Relaxed structures from a DFT study of these cases:
- Al (Fm-3m)
- pseudomorphic Al on Re(0001)

They can include metastable forms and reference structures, such as a clean host or a free molecule. Learned potentials proposed many of the starting structures, and made any amorphous part.

Whole layers (AlRe8), relaxed in r2SCAN+rVV10 with the first 2 atoms held:
9
Lattice="2.7515 0 0 1.3758 2.3829 0 0 0 37.6" pbc="T T F"
Re 0 0 2
Re 2.752 1.589 4.226
Re 0 0 6.492
Re 2.752 1.589 8.667
Re 0 0 10.953
Re 2.752 1.589 13.116
Re 0 0 15.427
Re 2.751 1.589 17.547
Al 2.751 0 19.766

Whole layers (AlRe8), relaxed in r2SCAN+rVV10 with the first 2 atoms held:
9
Lattice="2.7515 0 0 1.3758 2.3829 0 0 0 37.6" pbc="T T F"
Re 0 0 2
Re 2.752 1.589 4.226
Re 2.752 0.002 6.492
Re 2.752 1.591 8.667
Re 2.752 0.003 10.952
Re 2.752 1.59 13.114
Re 2.752 0.001 15.429
Re 2.752 1.59 17.556
Al 1.376 0.796 19.752

Whole layers (AlRe8), relaxed in PBEsol with the first 2 atoms held:
9
Lattice="2.7509 0 0 1.3755 2.3824 0 0 0 37.5917" pbc="T T F"
Re 0 0 2
Re 2.751 1.588 4.225
Re 0 0 6.481
Re 2.751 1.588 8.658
Re 1.376 2.382 10.928
Re 2.751 1.588 13.097
Re 1.376 2.382 15.391
Re 2.751 1.588 17.514
Al 1.376 2.382 19.73

Whole layers (AlRe8), relaxed in rev-vdW-DF2 with the first 2 atoms held:
9
Lattice="2.7676 0 0 1.3838 2.3968 0 0 0 37.82" pbc="T T F"
Re 0 0 2.012
Re 2.768 1.598 4.251
Re 0 0 6.521
Re 2.768 1.598 8.706
Re 0.001 0 10.992
Re 2.768 1.598 13.169
Re 0.001 0 15.478
Re 2.768 1.598 17.611
Al 0 0 19.842

Whole layers (AlRe8), relaxed in RPBE with the first 2 atoms held:
9
Lattice="2.7849 0 0 1.3924 2.4118 0 0 0 38.0565" pbc="T T F"
Re 0 0 2.024
Re 2.785 1.608 4.278
Re 1.393 2.411 6.564
Re 2.785 1.607 8.766
Re 1.393 2.411 11.073
Re 2.786 1.607 13.264
Re 1.393 2.411 15.596
Re 2.785 1.608 17.741
Al 1.393 2.411 19.991

Whole layers (Al2Re8), relaxed in r2SCAN+rVV10 with the first 2 atoms held:
10
Lattice="2.7515 0 0 1.3758 2.3829 0 0 0 37.6" pbc="T T F"
Re 0 0 2
Re 2.752 1.589 4.226
Re 2.752 0.003 6.49
Re 2.752 1.593 8.67
Re 2.752 0.006 10.949
Re 2.752 1.596 13.122
Re 2.752 0.009 15.424
Re 2.752 1.597 17.552
Al 2.752 0.009 19.741
Al 1.376 0.803 22.108

Whole layers (Al2Re8), relaxed in r2SCAN+rVV10 with the first 2 atoms held:
10
Lattice="2.7515 0 0 1.3758 2.3829 0 0 0 37.6" pbc="T T F"
Re 0 0 2
Re 2.752 1.589 4.226
Re 2.751 0.001 6.494
Re 2.751 1.59 8.673
Re 2.751 0.001 10.957
Re 2.751 1.59 13.126
Re 2.751 0.002 15.43
Re 2.751 1.591 17.553
Al 2.75 0.002 19.735
Al 2.75 1.592 22.099

Whole layers (Al2Re8), relaxed in PBEsol with the first 2 atoms held:
10
Lattice="2.7509 0 0 1.3755 2.3824 0 0 0 37.5917" pbc="T T F"
Re 0 0 2
Re 2.751 1.588 4.225
Re 2.751 0.002 6.48
Re 2.751 1.591 8.66
Re 2.751 0.005 10.927
Re 2.751 1.594 13.101
Re 2.751 0.006 15.389
Re 2.752 1.595 17.517
Al 2.751 0.007 19.705
Al 1.376 0.801 22.083

Whole layers (Al2Re8), relaxed in rev-vdW-DF2 with the first 2 atoms held:
10
Lattice="2.7676 0 0 1.3838 2.3968 0 0 0 37.82" pbc="T T F"
Re 0 0 2.012
Re 2.768 1.598 4.251
Re 2.768 0.001 6.52
Re 2.768 1.599 8.708
Re 2.768 0.002 10.991
Re 2.768 1.6 13.174
Re 2.768 0.002 15.477
Re 2.768 1.6 17.615
Al 2.768 0.001 19.813
Al 1.384 0.799 22.209

Whole layers (Al2Re8), relaxed in RPBE with the first 2 atoms held:
10
Lattice="2.7849 0 0 1.3924 2.4118 0 0 0 38.0565" pbc="T T F"
Re 0 0 2.024
Re 2.785 1.608 4.278
Re 1.392 2.411 6.563
Re 2.785 1.607 8.768
Re 1.392 2.41 11.07
Re 2.785 1.606 13.268
Re 1.392 2.409 15.593
Re 2.785 1.605 17.744
Al 1.392 2.409 19.962
Al 1.393 0.802 22.369

Whole layers (Al3Re8), relaxed in r2SCAN+rVV10 with the first 2 atoms held:
11
Lattice="2.7515 0 0 1.3758 2.3829 0 0 0 37.6" pbc="T T F"
Re 0 0 2
Re 2.752 1.589 4.226
Re 0 0 6.492
Re 2.752 1.589 8.67
Re 0 0 10.953
Re 2.751 1.589 13.122
Re 2.751 0.001 15.421
Re 2.751 1.59 17.537
Al 2.751 0.002 19.71
Al 1.375 0.797 22.02
Al 2.751 1.592 24.357

Whole layers (Al3Re8), relaxed in r2SCAN+rVV10 with the first 2 atoms held:
11
Lattice="2.7515 0 0 1.3758 2.3829 0 0 0 37.6" pbc="T T F"
Re 0 0 2
Re 2.752 1.589 4.226
Re 0 0 6.491
Re 2.751 1.588 8.672
Re 1.376 2.382 10.951
Re 2.751 1.587 13.124
Re 1.376 2.382 15.42
Re 2.751 1.587 17.541
Al 1.375 2.382 19.722
Al 1.376 0.793 22.071
Al 1.376 2.383 24.47

Whole layers (Al3Re8), relaxed in PBEsol with the first 2 atoms held:
11
Lattice="2.7509 0 0 1.3755 2.3824 0 0 0 37.5917" pbc="T T F"
Re 0 0 2
Re 2.751 1.588 4.225
Re 0 0 6.481
Re 2.751 1.588 8.66
Re 0 0 10.931
Re 2.751 1.588 13.103
Re 0 0 15.388
Re 2.751 1.588 17.505
Al 1.375 2.382 19.681
Al 1.375 0.795 22.024
Al 2.75 1.59 24.401

Whole layers (Al3Re8), relaxed in rev-vdW-DF2 with the first 2 atoms held:
11
Lattice="2.7676 0 0 1.3838 2.3968 0 0 0 37.82" pbc="T T F"
Re 0 0 2.012
Re 2.768 1.598 4.251
Re 0 0 6.521
Re 2.767 1.598 8.709
Re 0 0 10.994
Re 2.767 1.598 13.176
Re 1.383 2.396 15.476
Re 2.767 1.597 17.603
Al 1.383 2.396 19.789
Al 1.383 0.801 22.146
Al 2.767 1.602 24.558

Whole layers (Al3Re8), relaxed in RPBE with the first 2 atoms held:
11
Lattice="2.7849 0 0 1.3924 2.4118 0 0 0 38.0565" pbc="T T F"
Re 0 0 2.024
Re 2.785 1.608 4.278
Re 0 0 6.564
Re 2.785 1.608 8.768
Re 0 0 11.073
Re 2.785 1.608 13.269
Re 0 0 15.591
Re 2.785 1.608 17.73
Al 0 0 19.934
Al 1.392 0.803 22.301
Al 2.785 1.606 24.71

Whole layers (AlRe8), relaxed in r2SCAN+rVV10 with the first 2 atoms held:
9
Lattice="2.7515 0 0 1.3758 2.3829 0 0 0 37.6" pbc="T T F"
Re 0 0 2
Re 2.752 1.589 4.226
Re 2.749 0.001 6.46
Re 2.747 1.591 8.703
Re 2.746 0.003 10.898
Re 2.744 1.593 13.191
Re 2.744 0.004 15.325
Al 2.742 1.594 17.531
Re 2.74 0.007 19.667

Whole layers (AlRe8), relaxed in r2SCAN+rVV10 with the first 2 atoms held:
9
Lattice="2.7515 0 0 1.3758 2.3829 0 0 0 37.6" pbc="T T F"
Re 0 0 2
Re 2.752 1.589 4.226
Re 0 0 6.465
Re 2.751 1.588 8.695
Re 1.376 2.383 10.904
Re 2.752 1.588 13.18
Re 1.376 2.382 15.33
Al 2.752 1.588 17.546
Re 1.376 0.794 19.735

Whole layers (AlRe8), relaxed in PBEsol with the first 2 atoms held:
9
Lattice="2.7509 0 0 1.3755 2.3824 0 0 0 37.5917" pbc="T T F"
Re 0 0 2
Re 2.751 1.588 4.225
Re 1.375 2.381 6.461
Re 2.751 1.586 8.683
Re 1.375 2.379 10.891
Re 2.751 1.583 13.155
Re 1.375 2.377 15.304
Al 2.751 1.582 17.522
Re 1.375 0.787 19.703

Whole layers (AlRe8), relaxed in rev-vdW-DF2 with the first 2 atoms held:
9
Lattice="2.7676 0 0 1.3838 2.3968 0 0 0 37.82" pbc="T T F"
Re 0 0 2.012
Re 2.768 1.598 4.251
Re 1.384 2.397 6.498
Re 2.768 1.597 8.732
Re 1.384 2.396 10.951
Re 2.768 1.597 13.228
Re 1.384 2.396 15.388
Al 2.768 1.597 17.611
Re 1.384 0.797 19.8

Whole layers (AlRe8), relaxed in RPBE with the first 2 atoms held:
9
Lattice="2.7849 0 0 1.3924 2.4118 0 0 0 38.0565" pbc="T T F"
Re 0 0 2.024
Re 2.785 1.608 4.278
Re 0 0 6.54
Re 2.785 1.608 8.794
Re 1.392 2.411 11.028
Re 2.785 1.607 13.328
Re 1.392 2.411 15.501
Al 2.785 1.608 17.746
Re 1.392 0.804 19.956
